Relaxed structures from a DFT study of H at the coincidence interface of Ru(0001) with TiN(001)

They can include metastable forms and reference structures, such as a clean host or a free molecule. Learned potentials proposed many of the starting structures, and made any amorphous part.

A slab (HN44Ru96Ti44), relaxed in r2SCAN with the first 38 atoms held:
185
Lattice="-2.7043 9.368 0 -10.8172 0 0 0 0 32.19" pbc="T T F"
N -4.201 0.799 12.841
Ti -6.295 1.341 12.812
Ti -3.885 2.95 12.849
N -5.932 3.42 12.803
Ti -7.97 3.885 12.824
Ti -5.561 5.494 12.841
N -7.658 6.037 12.838
N -5.207 7.596 12.832
Ti -7.274 8.098 12.827
N -9.36 8.602 12.834
Ti -2.168 0.465 12.855
N -8.354 1.766 12.853
N -1.807 2.53 12.89
N -10.05 4.297 12.887
Ti -1.456 4.745 12.945
N -3.506 5.061 12.86
Ti -9.691 6.379 12.852
N -11.797 6.827 12.91
Ti -3.165 7.312 12.892
Ti -11.395 8.887 12.901
N -2.778 9.357 12.914
Ti -10.409 2.086 12.95
Ru -7.976 2.171 14.945
Ru -5.228 7.061 14.946
Ru -3.906 0.036 14.987
Ru -2.406 2.287 15.001
Ru -9.383 4.516 14.982
Ru -3.836 4.66 14.959
Ru -7.951 6.779 14.987
Ru -9.302 9.159 14.955
Ru -5.298 2.245 15.125
Ru -6.622 4.506 15.125
Ru -3.728 9.281 15.093
Ru -10.725 6.883 15.151
Ru -2.468 6.917 15.277
Ru -12.013 9.252 15.31
Ru -10.657 2.24 15.373
Ru -11.979 4.565 15.367
H -10.125 4.268 4.7
N -2.114 0.433 6.521
N -6.298 1.291 6.506
N -10.481 2.126 6.538
N -3.835 2.99 6.515
N -8.008 3.841 6.533
Ti -10.12 4.262 6.453
N -1.394 4.696 6.543
N -5.561 5.544 6.509
N -9.743 6.415 6.539
N -3.101 7.244 6.523
N -7.284 8.103 6.505
N -11.465 8.956 6.522
Ti -0.025 0.008 6.685
Ti -4.203 0.859 6.661
Ti -8.4 1.722 6.667
Ti -1.742 2.568 6.672
Ti -5.925 3.412 6.657
Ti -3.465 5.12 6.678
Ti -7.661 5.97 6.652
Ti -11.829 6.817 6.676
Ti -5.183 7.672 6.667
Ti -9.38 8.538 6.669
N -4.207 0.863 8.63
Ti -6.3 1.304 8.648
N -8.393 1.714 8.644
N -5.935 3.422 8.621
Ti -8.065 3.858 8.648
Ti -5.564 5.541 8.647
N -7.654 5.971 8.626
N -5.19 7.672 8.641
Ti -7.284 8.102 8.646
N -9.375 8.522 8.637
N -0.025 0.016 8.658
Ti -2.115 0.433 8.663
Ti -10.475 2.179 8.666
N -1.743 2.567 8.658
Ti -3.827 2.987 8.656
N -10.112 4.268 8.671
Ti -12.158 4.69 8.669
N -3.461 5.116 8.651
Ti -9.75 6.35 8.655
N -11.83 6.821 8.654
Ti -3.101 7.243 8.671
Ti -11.465 8.947 8.669
Ti -4.199 0.839 10.708
Ti -8.398 1.726 10.734
Ti -5.922 3.417 10.699
Ti -3.469 5.107 10.738
Ti -7.654 5.996 10.705
Ti -5.184 7.649 10.723
Ti -9.38 8.558 10.719
Ti -0.027 0.015 10.753
N -2.115 0.432 10.78
N -6.299 1.293 10.754
N -10.481 2.143 10.817
Ti -1.745 2.574 10.767
N -3.837 2.981 10.771
N -8.022 3.853 10.761
Ti -10.124 4.252 10.799
N -1.375 4.69 10.818
N -5.561 5.54 10.761
N -9.742 6.401 10.779
Ti -11.828 6.813 10.752
N -3.096 7.245 10.8
N -7.283 8.101 10.755
N -11.467 8.955 10.802
Ru -6.584 7.724 17.114
Ru -7.892 0.666 17.225
Ru -5.225 0.672 17.15
Ru -2.514 0.669 17.174
Ru -6.586 2.995 17.206
Ru -3.874 3.022 17.188
Ru -7.925 5.327 17.175
Ru -5.228 5.382 17.166
Ru -9.261 7.671 17.158
Ru -3.891 7.697 17.211
Ru -9.243 3.027 17.275
Ru -10.594 5.372 17.299
Ru -2.549 5.352 17.303
Ru -11.973 7.71 17.338
Ru -10.641 0.677 17.354
Ru -1.199 3.006 17.351
Ru -5.222 2.227 19.334
Ru -6.568 4.574 19.334
Ru -3.899 4.567 19.34
Ru -7.916 6.914 19.321
Ru -5.242 6.918 19.324
Ru -9.264 9.246 19.331
Ru -6.581 9.254 19.317
Ru -10.62 2.247 19.4
Ru -7.918 2.223 19.356
Ru -2.551 2.217 19.354
Ru -11.982 4.587 19.39
Ru -9.267 4.574 19.37
Ru -10.615 6.92 19.378
Ru -2.534 6.921 19.381
Ru -3.896 9.25 19.363
Ru -11.968 9.269 19.396
Ru -10.636 0.666 21.51
Ru -7.916 0.668 21.512
Ru -5.22 0.669 21.477
Ru -2.524 0.671 21.504
Ru -9.272 3.011 21.525
Ru -6.569 3.012 21.484
Ru -3.875 3.014 21.504
Ru -1.175 3.009 21.502
Ru -10.626 5.353 21.521
Ru -7.918 5.356 21.487
Ru -5.226 5.358 21.495
Ru -2.528 5.353 21.5
Ru -11.981 7.693 21.517
Ru -9.267 7.696 21.492
Ru -6.576 7.697 21.481
Ru -3.879 7.696 21.498
Ru -10.632 2.23 23.649
Ru -7.919 2.23 23.639
Ru -5.224 2.225 23.642
Ru -2.523 2.229 23.643
Ru -11.985 4.571 23.649
Ru -9.272 4.573 23.642
Ru -6.574 4.571 23.643
Ru -3.874 4.571 23.639
Ru -10.624 6.916 23.645
Ru -7.924 6.913 23.637
Ru -5.226 6.912 23.637
Ru -2.523 6.913 23.647
Ru -11.981 9.257 23.646
Ru -9.273 9.254 23.637
Ru -6.578 9.252 23.636
Ru -3.875 9.255 23.644
Ru -10.628 0.663 25.684
Ru -7.923 0.665 25.687
Ru -5.217 0.666 25.685
Ru -2.523 0.668 25.686
Ru -9.278 3.009 25.689
Ru -6.57 3.008 25.686
Ru -3.875 3.008 25.687
Ru -1.163 3.006 25.685
Ru -5.225 5.349 25.687
Ru -10.632 5.351 25.688
Ru -7.921 5.35 25.686
Ru -2.516 5.352 25.684
Ru -11.981 7.689 25.685
Ru -9.274 7.69 25.686
Ru -6.572 7.69 25.685
Ru -3.872 7.695 25.684

A slab (HN44Ru96Ti44), relaxed in r2SCAN with the first 38 atoms held:
185
Lattice="-2.7043 9.368 0 -10.8172 0 0 0 0 32.19" pbc="T T F"
N -4.201 0.799 12.841
Ti -6.295 1.341 12.812
Ti -3.885 2.95 12.849
N -5.932 3.42 12.803
Ti -7.97 3.885 12.824
Ti -5.561 5.494 12.841
N -7.658 6.037 12.838
N -5.207 7.596 12.832
Ti -7.274 8.098 12.827
N -9.36 8.602 12.834
Ti -2.168 0.465 12.855
N -8.354 1.766 12.853
N -1.807 2.53 12.89
N -10.05 4.297 12.887
Ti -1.456 4.745 12.945
N -3.506 5.061 12.86
Ti -9.691 6.379 12.852
N -11.797 6.827 12.91
Ti -3.165 7.312 12.892
Ti -11.395 8.887 12.901
N -2.778 9.357 12.914
Ti -10.409 2.086 12.95
Ru -7.976 2.171 14.945
Ru -5.228 7.061 14.946
Ru -3.906 0.036 14.987
Ru -2.406 2.287 15.001
Ru -9.383 4.516 14.982
Ru -3.836 4.66 14.959
Ru -7.951 6.779 14.987
Ru -9.302 9.159 14.955
Ru -5.298 2.245 15.125
Ru -6.622 4.506 15.125
Ru -3.728 9.281 15.093
Ru -10.725 6.883 15.151
Ru -2.468 6.917 15.277
Ru -12.013 9.252 15.31
Ru -10.657 2.24 15.373
Ru -11.979 4.565 15.367
N -2.115 0.433 6.517
N -6.3 1.289 6.503
N -10.481 2.141 6.518
N -3.836 2.988 6.51
N -8.023 3.844 6.507
N -1.38 4.691 6.52
N -5.559 5.544 6.504
N -9.744 6.398 6.514
N -3.099 7.244 6.521
N -7.282 8.101 6.502
N -11.465 8.955 6.519
Ti -0.028 0.011 6.685
Ti -4.201 0.858 6.662
Ti -8.399 1.716 6.675
Ti -1.742 2.567 6.683
Ti -5.93 3.414 6.655
Ti -10.116 4.267 6.681
Ti -3.463 5.118 6.676
Ti -7.658 5.971 6.661
Ti -11.831 6.821 6.684
Ti -5.184 7.67 6.669
Ti -9.38 8.529 6.668
N -4.208 0.86 8.632
Ti -6.302 1.289 8.649
N -8.392 1.712 8.649
N -5.93 3.416 8.623
Ti -5.557 5.541 8.649
N -7.65 5.971 8.631
N -5.19 7.674 8.642
Ti -7.282 8.099 8.648
N -9.374 8.526 8.64
N -0.028 0.012 8.662
Ti -2.118 0.435 8.665
Ti -10.481 2.136 8.675
N -1.746 2.567 8.664
Ti -3.837 2.986 8.656
Ti -8.022 3.848 8.654
N -10.112 4.266 8.663
Ti -1.378 4.696 8.677
N -3.466 5.12 8.652
Ti -9.742 6.398 8.662
N -11.831 6.822 8.66
Ti -3.099 7.254 8.674
Ti -11.466 8.947 8.672
Ti -4.198 0.841 10.709
Ti -8.398 1.725 10.736
Ti -5.926 3.42 10.7
Ti -3.467 5.104 10.74
Ti -7.655 5.994 10.707
Ti -5.185 7.647 10.726
Ti -9.379 8.551 10.722
Ti -0.03 0.018 10.756
N -2.116 0.431 10.781
N -6.299 1.293 10.754
N -10.481 2.141 10.818
Ti -1.742 2.575 10.77
N -3.837 2.98 10.771
N -8.021 3.852 10.761
Ti -10.119 4.256 10.773
N -1.377 4.691 10.819
N -5.56 5.54 10.761
N -9.743 6.401 10.781
Ti -11.83 6.812 10.755
N -3.097 7.244 10.801
N -7.282 8.101 10.756
N -11.467 8.955 10.803
Ru -5.227 0.674 17.15
Ru -6.584 7.725 17.115
Ru -7.893 0.667 17.226
Ru -2.515 0.669 17.175
Ru -6.586 2.995 17.206
Ru -3.875 3.023 17.189
Ru -7.926 5.328 17.175
Ru -5.228 5.383 17.166
Ru -9.262 7.671 17.158
Ru -3.892 7.698 17.212
Ru -9.244 3.028 17.274
Ru -10.594 5.372 17.299
Ru -2.55 5.352 17.303
Ru -11.974 7.71 17.338
Ru -10.641 0.677 17.354
Ru -1.2 3.006 17.351
Ru -5.222 2.228 19.333
Ru -6.569 4.577 19.334
Ru -3.901 4.57 19.34
Ru -7.916 6.917 19.32
Ru -5.243 6.922 19.327
Ru -9.264 9.248 19.331
Ru -6.58 9.255 19.32
Ru -10.621 2.248 19.399
Ru -7.919 2.225 19.356
Ru -2.552 2.218 19.354
Ru -11.982 4.589 19.389
Ru -9.268 4.576 19.369
Ru -10.616 6.922 19.377
Ru -2.536 6.923 19.38
Ru -11.969 9.271 19.396
Ru -3.899 9.251 19.366
Ru -10.637 0.669 21.514
Ru -7.918 0.67 21.511
Ru -5.221 0.671 21.482
Ru -2.526 0.674 21.51
Ru -9.274 3.014 21.523
Ru -6.57 3.015 21.483
Ru -3.878 3.017 21.501
Ru -1.175 3.012 21.499
Ru -10.627 5.356 21.519
Ru -7.919 5.358 21.485
Ru -5.226 5.36 21.5
Ru -2.53 5.353 21.497
Ru -11.983 7.696 21.514
Ru -9.268 7.699 21.489
Ru -6.578 7.7 21.488
Ru -3.879 7.698 21.505
Ru -10.633 2.234 23.647
Ru -7.922 2.234 23.637
Ru -5.225 2.228 23.64
Ru -2.522 2.239 23.635
Ru -9.272 4.579 23.643
Ru -6.577 4.575 23.641
Ru -3.874 4.572 23.639
Ru -10.626 6.922 23.646
Ru -7.93 6.914 23.629
Ru -5.228 6.915 23.644
Ru -2.518 6.911 23.639
Ru -11.982 9.259 23.644
Ru -9.275 9.256 23.636
Ru -6.58 9.256 23.644
Ru -11.988 4.573 23.651
Ru -3.876 9.259 23.65
Ru -10.617 0.673 25.683
Ru -7.925 0.669 25.684
Ru -5.231 0.678 25.683
Ru -2.524 0.683 25.707
Ru -9.279 3.013 25.686
Ru -6.572 3.011 25.681
Ru -3.88 3.008 25.685
Ru -1.16 3.009 25.684
Ru -5.227 5.339 25.685
Ru -10.633 5.357 25.687
Ru -7.921 5.352 25.685
Ru -2.52 5.351 25.683
Ru -11.98 7.697 25.684
Ru -9.278 7.697 25.685
Ru -6.581 7.688 25.706
Ru -3.863 7.693 25.701
H -5.231 8.48 26.769

A slab (HN44Ru96Ti44), relaxed in r2SCAN with the first 38 atoms held:
185
Lattice="-2.7043 9.368 0 -10.8172 0 0 0 0 32.19" pbc="T T F"
N -4.201 0.799 12.841
Ti -6.295 1.341 12.812
Ti -3.885 2.95 12.849
N -5.932 3.42 12.803
Ti -7.97 3.885 12.824
Ti -5.561 5.494 12.841
N -7.658 6.037 12.838
N -5.207 7.596 12.832
Ti -7.274 8.098 12.827
N -9.36 8.602 12.834
Ti -2.168 0.465 12.855
N -8.354 1.766 12.853
N -1.807 2.53 12.89
N -10.05 4.297 12.887
Ti -1.456 4.745 12.945
N -3.506 5.061 12.86
Ti -9.691 6.379 12.852
N -11.797 6.827 12.91
Ti -3.165 7.312 12.892
Ti -11.395 8.887 12.901
N -2.778 9.357 12.914
Ti -10.409 2.086 12.95
Ru -7.976 2.171 14.945
Ru -5.228 7.061 14.946
Ru -3.906 0.036 14.987
Ru -2.406 2.287 15.001
Ru -9.383 4.516 14.982
Ru -3.836 4.66 14.959
Ru -7.951 6.779 14.987
Ru -9.302 9.159 14.955
Ru -5.298 2.245 15.125
Ru -6.622 4.506 15.125
Ru -3.728 9.281 15.093
Ru -10.725 6.883 15.151
Ru -2.468 6.917 15.277
Ru -12.013 9.252 15.31
Ru -10.657 2.24 15.373
Ru -11.979 4.565 15.367
H -7.281 8.102 5.295
N -7.282 8.102 6.321
N -2.112 0.435 6.508
N -6.299 1.29 6.49
N -10.481 2.148 6.521
N -3.832 2.995 6.498
N -8.026 3.84 6.495
N -1.378 4.687 6.523
N -5.56 5.546 6.492
N -9.747 6.399 6.505
N -3.09 7.236 6.515
N -11.474 8.966 6.513
Ti -10.818 0.048 6.688
Ti -4.185 0.98 6.664
Ti -8.394 1.759 6.682
Ti -1.72 2.577 6.692
Ti -5.93 3.416 6.664
Ti -10.138 4.259 6.69
Ti -3.465 5.076 6.684
Ti -7.674 5.854 6.663
Ti -11.857 6.788 6.687
Ti -5.072 7.638 6.669
Ti -9.49 8.564 6.668
N -4.21 0.859 8.63
N -5.929 3.417 8.628
Ti -5.56 5.557 8.65
N -7.648 5.975 8.63
N -5.188 7.673 8.637
N -9.374 8.529 8.636
N -0.025 0.017 8.666
Ti -2.131 0.422 8.659
Ti -6.297 1.277 8.65
N -8.392 1.718 8.654
Ti -10.486 2.128 8.687
N -1.743 2.569 8.672
Ti -3.833 2.965 8.665
Ti -8.026 3.87 8.663
N -10.115 4.267 8.671
Ti -1.373 4.707 8.69
N -3.466 5.118 8.657
Ti -9.728 6.414 8.656
N -11.833 6.819 8.663
Ti -3.103 7.273 8.677
Ti -7.281 8.101 8.654
Ti -11.461 8.931 8.675
Ti -4.196 0.847 10.701
Ti -8.397 1.73 10.739
Ti -5.926 3.421 10.703
Ti -3.468 5.101 10.743
Ti -7.657 5.989 10.699
Ti -5.177 7.643 10.716
N -7.282 8.102 10.73
Ti -9.386 8.556 10.712
Ti -0.024 0.023 10.76
N -2.114 0.432 10.778
N -6.298 1.296 10.753
N -10.48 2.144 10.824
Ti -1.74 2.579 10.773
N -3.837 2.983 10.775
N -8.021 3.851 10.765
Ti -10.12 4.254 10.776
N -1.378 4.69 10.825
N -5.56 5.539 10.76
N -9.744 6.402 10.777
Ti -11.835 6.808 10.759
N -3.095 7.241 10.802
N -11.469 8.959 10.804
Ru -6.584 7.726 17.114
Ru -7.892 0.668 17.225
Ru -5.226 0.673 17.15
Ru -2.514 0.67 17.174
Ru -6.586 2.996 17.207
Ru -3.875 3.024 17.188
Ru -7.926 5.327 17.176
Ru -5.229 5.384 17.166
Ru -9.262 7.672 17.158
Ru -3.892 7.698 17.212
Ru -9.244 3.029 17.275
Ru -10.595 5.373 17.299
Ru -2.55 5.352 17.304
Ru -11.974 7.711 17.338
Ru -10.641 0.678 17.354
Ru -1.2 3.007 17.352
Ru -5.224 2.23 19.334
Ru -6.57 4.577 19.334
Ru -3.901 4.57 19.34
Ru -7.918 6.917 19.321
Ru -5.244 6.92 19.325
Ru -9.266 9.248 19.331
Ru -6.582 9.256 19.318
Ru -10.622 2.249 19.401
Ru -7.919 2.225 19.357
Ru -2.553 2.22 19.355
Ru -11.983 4.589 19.39
Ru -9.269 4.577 19.371
Ru -10.616 6.923 19.378
Ru -2.536 6.923 19.381
Ru -11.969 9.271 19.397
Ru -3.898 9.253 19.363
Ru -10.638 0.67 21.511
Ru -7.919 0.672 21.513
Ru -5.222 0.672 21.477
Ru -2.527 0.675 21.504
Ru -9.274 3.015 21.525
Ru -6.571 3.016 21.485
Ru -3.877 3.018 21.504
Ru -1.178 3.013 21.502
Ru -10.628 5.357 21.521
Ru -7.921 5.36 21.488
Ru -5.228 5.362 21.496
Ru -2.53 5.357 21.501
Ru -11.983 7.696 21.518
Ru -9.269 7.7 21.492
Ru -6.578 7.701 21.482
Ru -3.881 7.7 21.498
Ru -10.634 2.235 23.649
Ru -7.922 2.234 23.64
Ru -5.227 2.23 23.643
Ru -2.525 2.234 23.644
Ru -11.988 4.575 23.649
Ru -9.274 4.578 23.643
Ru -6.577 4.575 23.643
Ru -3.877 4.576 23.64
Ru -10.627 6.92 23.645
Ru -7.926 6.918 23.638
Ru -5.229 6.917 23.637
Ru -2.526 6.918 23.647
Ru -11.983 9.261 23.646
Ru -9.276 9.259 23.638
Ru -6.581 9.256 23.636
Ru -3.878 9.259 23.644
Ru -10.63 0.668 25.685
Ru -7.925 0.67 25.687
Ru -5.22 0.67 25.685
Ru -2.526 0.673 25.686
Ru -9.281 3.014 25.689
Ru -6.572 3.013 25.686
Ru -3.878 3.012 25.687
Ru -1.166 3.011 25.685
Ru -10.635 5.356 25.688
Ru -7.924 5.355 25.686
Ru -5.228 5.353 25.687
Ru -2.519 5.357 25.684
Ru -11.984 7.694 25.685
Ru -9.276 7.695 25.686
Ru -6.575 7.695 25.686
Ru -3.875 7.7 25.684

A slab (HN44Ru96Ti44), relaxed in r2SCAN with the first 38 atoms held:
185
Lattice="-2.7043 9.368 0 -10.8172 0 0 0 0 32.19" pbc="T T F"
N -4.201 0.799 12.841
Ti -6.295 1.341 12.812
Ti -3.885 2.95 12.849
N -5.932 3.42 12.803
Ti -7.97 3.885 12.824
Ti -5.561 5.494 12.841
N -7.658 6.037 12.838
N -5.207 7.596 12.832
Ti -7.274 8.098 12.827
N -9.36 8.602 12.834
Ti -2.168 0.465 12.855
N -8.354 1.766 12.853
N -1.807 2.53 12.89
N -10.05 4.297 12.887
Ti -1.456 4.745 12.945
N -3.506 5.061 12.86
Ti -9.691 6.379 12.852
N -11.797 6.827 12.91
Ti -3.165 7.312 12.892
Ti -11.395 8.887 12.901
N -2.778 9.357 12.914
Ti -10.409 2.086 12.95
Ru -7.976 2.171 14.945
Ru -5.228 7.061 14.946
Ru -3.906 0.036 14.987
Ru -2.406 2.287 15.001
Ru -9.383 4.516 14.982
Ru -3.836 4.66 14.959
Ru -7.951 6.779 14.987
Ru -9.302 9.159 14.955
Ru -5.298 2.245 15.125
Ru -6.622 4.506 15.125
Ru -3.728 9.281 15.093
Ru -10.725 6.883 15.151
Ru -2.468 6.917 15.277
Ru -12.013 9.252 15.31
Ru -10.657 2.24 15.373
Ru -11.979 4.565 15.367
H -1.378 4.697 5.302
N -1.381 4.693 6.329
N -2.118 0.429 6.504
N -6.299 1.284 6.502
N -10.481 2.141 6.506
N -3.839 2.989 6.502
N -8.015 3.834 6.497
N -5.566 5.556 6.495
N -9.741 6.399 6.505
N -3.097 7.246 6.507
N -7.283 8.108 6.501
N -11.462 8.959 6.509
Ti -0.027 0.011 6.693
Ti -4.227 0.852 6.669
Ti -8.399 1.675 6.68
Ti -1.757 2.449 6.683
Ti -5.961 3.381 6.657
Ti -10.003 4.236 6.68
Ti -3.578 5.152 6.674
Ti -7.627 6.006 6.664
Ti -11.817 6.939 6.684
Ti -5.184 7.715 6.675
Ti -9.353 8.536 6.675
N -4.211 0.861 8.638
Ti -3.821 3.002 8.648
N -5.933 3.412 8.625
N -3.465 5.122 8.646
N -7.647 5.976 8.634
N -5.189 7.679 8.646
N -9.37 8.527 8.646
N -0.027 0.012 8.668
Ti -2.12 0.46 8.674
Ti -6.296 1.299 8.66
N -8.392 1.709 8.653
Ti -10.486 2.152 8.674
N -1.744 2.572 8.663
Ti -8.03 3.864 8.655
N -10.112 4.265 8.659
Ti -1.376 4.693 8.689
Ti -5.551 5.525 8.651
Ti -9.758 6.383 8.655
N -11.834 6.818 8.658
Ti -3.094 7.238 8.673
Ti -7.286 8.091 8.66
Ti -11.462 8.929 8.682
Ti -4.202 0.841 10.712
Ti -8.398 1.717 10.739
Ti -5.931 3.417 10.702
Ti -3.476 5.109 10.729
Ti -7.65 6 10.709
Ti -11.828 6.822 10.746
Ti -5.184 7.656 10.728
Ti -9.375 8.551 10.725
Ti -0.029 0.018 10.758
N -2.117 0.429 10.785
N -6.3 1.292 10.758
N -10.481 2.139 10.816
Ti -1.746 2.565 10.759
N -3.84 2.981 10.766
N -8.018 3.848 10.762
Ti -10.107 4.254 10.761
N -1.378 4.692 10.788
N -5.562 5.545 10.762
N -9.74 6.402 10.777
N -3.097 7.247 10.8
N -7.281 8.103 10.76
N -11.467 8.956 10.807
Ru -6.584 7.726 17.114
Ru -7.892 0.667 17.226
Ru -5.226 0.674 17.151
Ru -2.514 0.67 17.174
Ru -6.586 2.996 17.207
Ru -3.875 3.024 17.188
Ru -7.926 5.328 17.175
Ru -5.229 5.384 17.166
Ru -9.262 7.672 17.159
Ru -3.891 7.699 17.212
Ru -9.244 3.029 17.274
Ru -10.595 5.373 17.299
Ru -2.55 5.352 17.303
Ru -11.974 7.711 17.338
Ru -10.642 0.678 17.354
Ru -1.2 3.007 17.352
Ru -5.224 2.23 19.334
Ru -6.57 4.577 19.334
Ru -3.901 4.57 19.34
Ru -7.918 6.917 19.322
Ru -5.244 6.92 19.324
Ru -9.266 9.249 19.332
Ru -6.582 9.257 19.318
Ru -10.622 2.249 19.4
Ru -7.919 2.226 19.356
Ru -2.553 2.22 19.355
Ru -11.983 4.59 19.39
Ru -9.269 4.577 19.371
Ru -10.616 6.923 19.378
Ru -2.536 6.923 19.381
Ru -11.969 9.271 19.397
Ru -3.898 9.253 19.363
Ru -10.638 0.67 21.51
Ru -7.919 0.672 21.513
Ru -5.222 0.673 21.477
Ru -2.527 0.675 21.504
Ru -9.274 3.015 21.525
Ru -6.572 3.016 21.485
Ru -3.877 3.018 21.504
Ru -1.178 3.013 21.502
Ru -10.628 5.357 21.521
Ru -7.921 5.36 21.487
Ru -5.228 5.362 21.496
Ru -2.53 5.357 21.5
Ru -11.983 7.696 21.517
Ru -9.269 7.7 21.493
Ru -6.578 7.701 21.481
Ru -3.881 7.7 21.498
Ru -10.634 2.235 23.649
Ru -7.922 2.234 23.64
Ru -5.227 2.23 23.643
Ru -2.525 2.234 23.643
Ru -11.988 4.576 23.649
Ru -9.275 4.578 23.643
Ru -6.577 4.575 23.643
Ru -3.877 4.576 23.639
Ru -10.627 6.92 23.645
Ru -7.927 6.918 23.638
Ru -5.229 6.917 23.637
Ru -2.526 6.918 23.647
Ru -11.983 9.261 23.646
Ru -9.276 9.259 23.638
Ru -6.581 9.256 23.636
Ru -3.878 9.259 23.644
Ru -10.631 0.668 25.684
Ru -7.926 0.67 25.686
Ru -5.221 0.671 25.685
Ru -2.527 0.673 25.686
Ru -9.281 3.014 25.689
Ru -6.573 3.013 25.685
Ru -3.878 3.012 25.687
Ru -1.166 3.011 25.685
Ru -10.635 5.356 25.688
Ru -7.924 5.355 25.686
Ru -5.228 5.354 25.687
Ru -2.519 5.357 25.684
Ru -11.984 7.694 25.685
Ru -9.277 7.695 25.686
Ru -6.575 7.695 25.685
Ru -3.875 7.7 25.684
